Relaxed surfaces of BiNaS2 (C2/c)

Miller indices refer to the conventional cell with roughly a = 8.1 Å, b = 8.2 Å, c = 7.2 Å, beta = 125.6°. A slab's termination, or an adsorbate's site, needn't be the most stable one. Unless it was free, the lattice is the bulk crystal's, which may come from another functional.

A (11-1) slab (6 Bi, 6 Na and 12 S atoms), relaxed in r2SCAN:
24
Lattice="5.7576 0 0 -2.7624 6.4704 0 0 0 29.0891" pbc="T T F"
S 2.912 2.121 7.534
Na 0.039 2.227 7.585
S 0.238 4.807 8.628
Bi 2.885 4.59 8.784
Bi 2.991 0.866 9.795
S -0.106 0.792 9.969
S 2.969 3.487 11.073
Na 0.078 3.463 11.262
Na 2.97 6.067 12.584
S 0.08 6.055 12.774
S 0.149 2.284 13.896
Bi 2.823 2.152 14.025
Bi 0.159 4.864 15.064
S 2.832 4.731 15.193
S 2.901 0.96 16.315
Na 0.011 0.949 16.505
Na 2.903 3.552 17.827
S 0.012 3.529 18.016
S 3.087 6.224 19.121
Bi -0.01 6.15 19.294
Bi 0.096 2.425 20.305
S 2.744 2.208 20.461
Na 2.942 4.789 21.504
S 0.069 4.895 21.555

A (001) slab (6 Bi, 6 Na and 12 S atoms), relaxed in r2SCAN:
24
Lattice="5.7576 0 0 -0.0493 5.7574 0 0 0 29.583" pbc="T T F"
S 4.212 0.122 7.452
Na 4.338 3 7.537
Bi 1.718 0.037 7.626
S 1.443 3.107 7.627
Na 4.408 0.117 10.334
S 1.531 0.182 10.283
Bi 1.384 2.962 10.367
S 4.502 2.993 10.502
Bi 4.515 2.92 13.341
S 1.411 3.023 13.266
Na 1.551 0.136 13.392
S 4.417 0.247 13.385
Bi 4.372 0.236 16.242
S 4.47 2.909 16.198
Na 1.579 3.02 16.191
S 1.718 0.133 16.317
S 4.385 0.164 19.081
Bi 1.745 0.194 19.216
Na 4.479 3.039 19.249
S 1.598 2.975 19.3
S 1.686 0.05 21.956
Na 4.549 0.157 22.046
Bi 1.411 3.119 21.957
S 4.675 3.035 22.131

A (22-1) slab (8 Bi, 8 Na and 16 S atoms), relaxed in r2SCAN with the first 16 atoms held:
32
Lattice="5.7576 0 0 0.1835 11.6811 0 0 0 23.7226" pbc="T T F"
Bi 3.007 4.493 10.302
S 2.959 7.331 10.288
S 2.975 1.655 10.394
S 5.629 4.413 10.45
Na 5.822 7.414 10.411
Na 2.966 10.335 10.434
Bi 5.598 1.576 10.542
S 5.829 10.419 10.556
S 5.722 1.536 13.167
Bi 0.195 10.379 13.181
Na 2.827 1.62 13.289
Na 5.728 4.54 13.312
S 0.164 7.542 13.273
S 2.818 10.299 13.328
S 2.834 4.624 13.434
Bi 2.786 7.462 13.42
Na 2.862 1.565 7.615
Na 5.791 4.505 7.642
S 0.217 7.447 7.566
S 2.803 10.279 7.649
S 2.908 4.539 7.716
Bi 2.796 7.385 7.708
S 5.751 1.436 7.771
Bi 0.227 10.441 7.861
Bi 5.566 1.514 15.861
Bi 2.997 4.569 16.015
S 2.885 7.416 16.007
S 5.8 10.518 15.951
S 2.99 1.676 16.074
Na 5.76 7.45 16.08
Na 2.931 10.39 16.107
S 5.576 4.508 16.157

A (22-3) slab (10 Bi, 10 Na and 20 S atoms), relaxed in r2SCAN:
40
Lattice="5.7576 0 0 0.2822 16.2719 0 0 0 25.1348" pbc="T T F"
S 2.902 0.045 7.519
S 3.329 12.367 7.455
Na 0.025 0.197 7.557
Bi 5.943 12.158 7.674
Bi 3.181 14.411 9.241
S 0.367 14.234 9.311
S 0.228 2.219 9.439
S 0.295 10.353 9.351
Bi 2.857 2.015 9.523
S 0.132 6.186 9.621
Na 3.158 10.443 9.584
Na 3.013 6.255 9.709
S 2.966 0.221 11.319
Bi 0.191 4.313 11.388
S 2.875 4.132 11.513
Bi 5.849 8.164 11.547
S 3.199 8.37 11.501
Na 0.077 0.228 11.577
Na 0.292 12.299 11.565
S 3.164 12.338 11.75
S 0.149 6.294 13.385
Na 2.954 2.132 13.558
Na 3.021 6.333 13.57
S 5.872 10.262 13.634
Bi 3.222 10.468 13.588
S 0.438 14.499 13.621
Bi 3.122 14.319 13.747
S 0.064 2.139 13.815
Na 0.3 12.377 15.426
S 3.181 12.446 15.513
Bi 0.174 0.344 15.612
Na 0.155 8.189 15.551
S 2.802 0.141 15.696
S 2.945 4.398 15.824
S 3.017 8.279 15.784
Bi 0.132 4.221 15.893
Bi 3.127 6.474 17.461
Na 3.006 2.163 17.578
S 0.129 2.315 17.616
S 5.742 6.265 17.68
